Relaxed structures: I41/a SrZnF4(001) on F-43m GaAs(110)

3 cells of SrZnF4(001) on 4 of GaAs(110), with [110] along [1-10]; the film is strained by +4.1% and −1.8% in the plane and −1.0% along its normal. The learned potential PET-MAD placed the film on the substrate, for up to three pairs of terminations. DFT then relaxed up to 6 Å on each side of the interface, with the rest of the substrate held and the rest of the film rigid, and the same atoms of each slab alone.

The interface (48 As, 84 F, 48 Ga, 21 Sr and 21 Zn atoms), relaxed in r2SCAN+rVV10:
222
Lattice="-7.9899 0 0 -3.9949 -11.2994 0 0 0 57.6" pbc="T T F"
As -7.998 -10.071 7.258
As -4.003 -10.071 7.258
As -7.998 -4.421 7.258
As -4.003 -4.421 7.258
Ga -9.995 -8.879 7.927
Ga -6 -8.879 7.927
Ga -6 -3.229 7.927
Ga -2.005 -3.229 7.927
Ga -7.991 -11.285 9.411
Ga -3.996 -11.285 9.411
Ga -7.991 -5.635 9.411
Ga -3.996 -5.635 9.411
As -9.99 -7.053 9.511
As -5.995 -7.053 9.511
As -5.995 -1.403 9.511
As -2 -1.403 9.511
As -7.991 -9.912 11.477
As -3.996 -9.912 11.477
Ga -9.988 -8.489 11.509
Ga -5.992 -8.489 11.509
As -7.991 -4.263 11.477
As -3.996 -4.263 11.477
Ga -5.992 -2.839 11.509
Ga -1.998 -2.839 11.509
As -9.987 -7.062 13.49
As -5.992 -7.062 13.49
Ga -7.99 -5.65 13.49
Ga -3.995 -5.65 13.49
As -5.992 -1.412 13.49
As -1.998 -1.412 13.49
Ga -3.995 0 13.49
Ga 0 0 13.49
As -7.99 -9.887 15.488
As -3.995 -9.887 15.488
Ga -9.987 -8.475 15.488
Ga -5.992 -8.475 15.488
As -7.99 -4.237 15.488
As -3.995 -4.237 15.488
Ga -5.992 -2.825 15.488
Ga -1.998 -2.825 15.488
As -9.987 -7.062 17.485
As -5.992 -7.062 17.485
Ga -7.99 -5.65 17.485
Ga -3.995 -5.65 17.485
As -5.992 -1.412 17.485
As -1.998 -1.412 17.485
Ga -3.995 0 17.485
Ga 0 0 17.485
As -7.99 -9.887 19.483
As -3.995 -9.887 19.483
Ga -9.987 -8.475 19.483
Ga -5.992 -8.475 19.483
As -7.99 -4.237 19.483
As -3.995 -4.237 19.483
Ga -5.992 -2.825 19.483
Ga -1.998 -2.825 19.483
As -9.987 -7.062 21.48
As -5.992 -7.062 21.48
Ga -7.99 -5.65 21.48
Ga -3.995 -5.65 21.48
As -5.992 -1.412 21.48
As -1.998 -1.412 21.48
Ga -3.995 0 21.48
Ga 0 0 21.48
As -7.99 -9.887 23.478
As -3.995 -9.887 23.478
Ga -9.987 -8.475 23.478
Ga -5.992 -8.475 23.478
As -7.99 -4.237 23.478
As -3.995 -4.237 23.478
Ga -5.992 -2.825 23.478
Ga -1.998 -2.825 23.478
Ga -4.007 -0.06 25.428
Ga -7.991 -0.05 25.441
As -9.986 -7.003 25.46
As -5.993 -6.999 25.452
Ga -7.995 -5.593 25.502
Ga -3.989 -5.588 25.517
As -6 -1.472 25.492
As -2.003 -1.471 25.538
As -8.014 -9.857 27.319
As -3.988 -9.815 27.318
Ga -6.02 -8.486 27.371
Ga -9.985 -8.441 27.416
As -3.992 -4.252 27.616
As -7.995 -4.24 27.582
Ga -5.986 -2.803 27.572
Ga -1.996 -2.781 27.67
Ga -8.043 -11.257 29.271
Ga -11.896 -11.225 29.25
Ga -7.941 -6.015 29.27
Ga -4.133 -6.046 29.308
As -6.007 -1.379 29.53
As -6.05 -7.462 29.559
As -10.009 -7.311 29.608
As -1.948 -1.2 29.598
F -8.149 -9.907 30.662
F -3.807 -9.932 30.727
F -4.422 -5.296 31.102
F -7.776 -5.146 31.064
Zn -10.017 -9.044 31.525
F -3.408 -3.034 31.843
Zn -1.944 -1.701 32.002
Sr -5.94 -9.55 32.146
Zn -6.153 -5.54 32.16
Sr -2.124 -5.154 32.234
Sr -5.374 -1.707 32.463
F -3.291 -0.261 32.641
F -9.839 -10.503 32.771
F -10.442 -7.577 32.832
F -0.706 -0.396 32.819
F -5.605 -7.142 32.979
F -9.041 -3.148 33
F -6.136 -3.924 33.135
F -8.171 -5.784 33.826
F -7.563 -8.878 33.916
F -4.505 -9.471 34.064
F -3.526 -5.116 34.134
F -3.948 -2.072 34.341
F -6.768 -1.425 34.371
Zn -11.887 -11.184 34.746
Sr -3.889 -7.382 34.924
Sr -8.027 -11.029 34.985
Zn -7.874 -7.311 35.002
Sr -7.802 -3.533 35.002
Zn -3.834 -3.66 35.375
F -1.611 -0.196 35.736
F -10.284 -10.568 35.843
F -9.563 -7.539 35.903
F -6.203 -6.956 35.894
F -5.603 -3.817 36.064
F -2.086 -3.38 36.097
F -7.598 -9.437 36.849
F -4.229 -8.893 36.848
F -3.603 -5.671 36.849
F -8.224 -5.127 36.848
F -7.598 -1.904 36.849
F -4.229 -1.361 36.848
Zn -5.912 -9.164 37.751
Zn -1.918 -5.397 37.751
Zn -5.912 -1.631 37.751
Sr -9.907 -9.164 37.862
Sr -5.912 -5.398 37.862
Sr -1.917 -1.631 37.862
F -5.537 -10.713 38.834
F -6.299 -7.614 38.829
F -9.532 -6.947 38.834
F -2.304 -3.848 38.829
F -5.537 -3.18 38.834
F -6.299 -0.081 38.829
F -8.296 -9.498 39.724
F -3.539 -8.83 39.719
F -4.301 -5.732 39.724
F -7.535 -5.064 39.719
F -8.296 -1.965 39.724
F -3.539 -1.298 39.719
Sr -3.915 -11.047 40.691
Sr -7.91 -7.28 40.691
Sr -3.915 -3.514 40.691
Zn -7.91 -11.047 40.802
Zn -3.915 -7.281 40.802
Zn -7.91 -3.515 40.802
F -6.226 -10.777 41.705
F -5.601 -7.555 41.704
F -10.221 -7.011 41.705
F -1.606 -3.788 41.704
F -6.226 -3.244 41.705
F -5.601 -0.022 41.704
F -3.603 -9.437 42.564
F -8.224 -8.893 42.563
F -7.598 -5.671 42.564
F -4.229 -5.127 42.563
F -3.603 -1.904 42.564
F -8.224 -1.361 42.563
Zn -9.907 -9.164 43.466
Zn -5.913 -5.397 43.466
Zn -1.918 -1.631 43.466
Sr -5.912 -9.164 43.577
Sr -1.917 -5.398 43.577
Sr -5.912 -1.631 43.577
F -9.532 -10.713 44.549
F -10.294 -7.614 44.544
F -5.537 -6.947 44.549
F -6.299 -3.848 44.544
F -1.542 -3.18 44.549
F -2.304 -0.081 44.544
F -4.314 -9.502 45.465
F -7.518 -8.828 45.46
F -8.309 -5.735 45.465
F -3.523 -5.062 45.46
F -4.314 -1.968 45.465
F -7.518 -1.295 45.46
Sr -7.912 -11.047 46.416
Sr -3.917 -7.281 46.416
Sr -7.912 -3.515 46.416
Zn -3.916 -11.048 46.541
Zn -7.911 -7.282 46.541
Zn -3.916 -3.516 46.541
F -10.2 -10.739 47.383
F -9.619 -7.598 47.378
F -6.205 -6.972 47.383
F -5.624 -3.832 47.378
F -2.21 -3.206 47.383
F -1.629 -0.066 47.378
F -7.633 -9.403 48.34
F -4.194 -8.925 48.341
F -3.638 -5.637 48.34
F -8.189 -5.158 48.341
F -7.633 -1.87 48.34
F -4.194 -1.392 48.341
Zn -5.914 -9.162 49.246
Zn -1.919 -5.395 49.246
Zn -5.914 -1.629 49.246
Sr -9.909 -9.164 49.276
Sr -5.914 -5.398 49.276
Sr -1.919 -1.631 49.276
F -5.796 -10.774 50.225
F -6.038 -7.553 50.228
F -9.791 -7.007 50.225
F -2.043 -3.786 50.228
F -5.796 -3.241 50.225
F -6.038 -0.019 50.228

The strained slab of I41/a SrZnF4(001) alone (84 F, 21 Sr and 21 Zn atoms), relaxed in r2SCAN+rVV10:
126
Lattice="-7.9899 0 0 -3.9949 -11.2994 0 0 0 33.6" pbc="T T F"
F -3.604 -9.3 7.322
F -8.172 -8.966 7.321
F -7.597 -5.534 7.321
F -4.175 -5.199 7.321
F -3.603 -1.767 7.322
F -8.171 -1.434 7.321
Zn -9.883 -9.134 8.111
Zn -5.886 -5.367 8.111
Zn -1.892 -1.601 8.111
Sr -5.888 -9.134 8.217
Sr -9.881 -5.367 8.218
Sr -5.887 -1.601 8.218
F -9.508 -10.729 9.144
F -10.256 -7.539 9.143
F -5.513 -6.963 9.144
F -6.26 -3.773 9.144
F -1.518 -3.196 9.144
F -2.266 -0.006 9.143
F -4.305 -9.474 10.121
F -7.467 -8.795 10.122
F -8.301 -5.708 10.122
F -3.472 -5.028 10.122
F -4.305 -1.941 10.122
F -7.467 -1.262 10.122
Sr -7.883 -11.018 11.032
Sr -3.888 -7.252 11.032
Sr -7.883 -3.485 11.032
Zn -11.878 -11.017 11.19
Zn -7.883 -7.251 11.191
Zn -3.888 -3.484 11.19
F -10.172 -10.724 12.048
F -9.587 -7.549 12.048
F -6.177 -6.957 12.048
F -5.592 -3.782 12.048
F -2.182 -3.191 12.048
F -1.597 -0.015 12.048
F -7.569 -9.409 12.925
F -4.2 -8.865 12.924
F -3.574 -5.643 12.925
F -8.195 -5.099 12.924
F -7.569 -1.876 12.925
F -4.2 -1.332 12.924
Zn -5.884 -9.136 13.827
Zn -9.879 -5.369 13.827
Zn -5.884 -1.603 13.827
Sr -9.878 -9.136 13.938
Sr -5.883 -5.37 13.938
Sr -1.888 -1.603 13.938
F -5.508 -10.685 14.909
F -6.27 -7.586 14.905
F -9.503 -6.919 14.909
F -2.275 -3.82 14.905
F -5.508 -3.152 14.909
F -6.27 -0.053 14.905
F -8.267 -9.47 15.799
F -3.511 -8.802 15.794
F -4.272 -5.704 15.799
F -7.506 -5.036 15.794
F -8.267 -1.937 15.799
F -3.511 -1.269 15.794
Sr -11.876 -11.019 16.766
Sr -7.881 -7.252 16.766
Sr -3.886 -3.486 16.766
Zn -7.881 -11.019 16.878
Zn -3.886 -7.253 16.878
Zn -7.881 -3.486 16.878
F -9.567 -11.293 17.78
F -6.197 -10.749 17.781
F -5.572 -7.527 17.78
F -10.193 -6.982 17.781
F -1.577 -3.76 17.78
F -6.197 -3.216 17.781
F -3.574 -9.409 18.64
F -8.195 -8.865 18.639
F -7.569 -5.643 18.64
F -4.2 -5.099 18.639
F -3.574 -1.876 18.64
F -8.195 -1.332 18.639
Zn -9.879 -9.136 19.542
Zn -5.884 -5.369 19.542
Zn -1.889 -1.603 19.542
Sr -5.883 -9.136 19.653
Sr -9.878 -5.37 19.653
Sr -5.883 -1.603 19.653
F -9.503 -10.685 20.624
F -10.265 -7.586 20.62
F -5.508 -6.919 20.624
F -6.27 -3.82 20.62
F -1.513 -3.152 20.624
F -2.275 -0.053 20.62
F -4.285 -9.473 21.54
F -7.489 -8.8 21.536
F -8.281 -5.707 21.54
F -3.494 -5.033 21.536
F -4.285 -1.94 21.54
F -7.489 -1.267 21.536
Sr -7.883 -11.019 22.492
Sr -3.888 -7.253 22.492
Sr -7.883 -3.486 22.492
Zn -11.877 -11.02 22.616
Zn -7.882 -7.254 22.616
Zn -3.888 -3.487 22.616
F -10.171 -10.711 23.459
F -9.59 -7.57 23.453
F -6.176 -6.944 23.459
F -5.595 -3.804 23.453
F -2.181 -3.178 23.459
F -1.601 -0.037 23.453
F -7.604 -9.375 24.416
F -4.165 -8.897 24.417
F -3.609 -5.609 24.416
F -8.16 -5.13 24.417
F -7.604 -1.842 24.416
F -4.166 -1.364 24.417
Zn -5.885 -9.134 25.322
Zn -9.88 -5.367 25.322
Zn -5.885 -1.601 25.322
Sr -9.88 -9.136 25.352
Sr -5.885 -5.37 25.352
Sr -1.89 -1.603 25.352
F -10.004 -11.291 26.303
F -5.767 -10.746 26.301
F -6.009 -7.524 26.303
F -9.762 -6.979 26.301
F -2.014 -3.758 26.303
F -5.767 -3.213 26.301
